Relaxed structures: PdSn with Au on 2 of 12 Pd sites

The cell and atoms relaxed within their starting symmetry. The learned potential PET-MAD chose the sites of any additives.

The crystal (Au2Pd10Sn12), relaxed in r2SCAN:
24
Lattice="6.944 0.21 -0.4144 2.1789 7.9019 0.2089 2.5583 3.3359 9.0374" pbc="T T T"
Au 6.406 1.413 1.165
Sn 1.815 2.769 1.228
Pd 7.464 5.325 1.297
Sn 2.824 6.531 1.317
Sn 5.153 3.899 1.617
Sn 6.283 7.74 1.681
Pd 2.903 4.444 3.075
Au 3.991 8.393 3.159
Sn 7.583 5.261 4.049
Sn 8.59 9.216 4.232
Pd 5.318 3.774 4.356
Pd 6.367 7.673 4.469
Sn 3.051 2.28 4.733
Sn 4.091 6.148 4.848
Pd 7.673 3.048 5.702
Pd 8.762 7.016 5.815
Sn 5.398 3.67 7.113
Sn 6.471 7.605 7.21
Sn 8.863 4.808 7.391
Pd 4.196 6.106 7.554
Sn 9.965 8.759 7.571
Pd 5.29 10.057 7.648
Pd 6.596 5.411 8.857
Pd 7.679 9.362 8.931
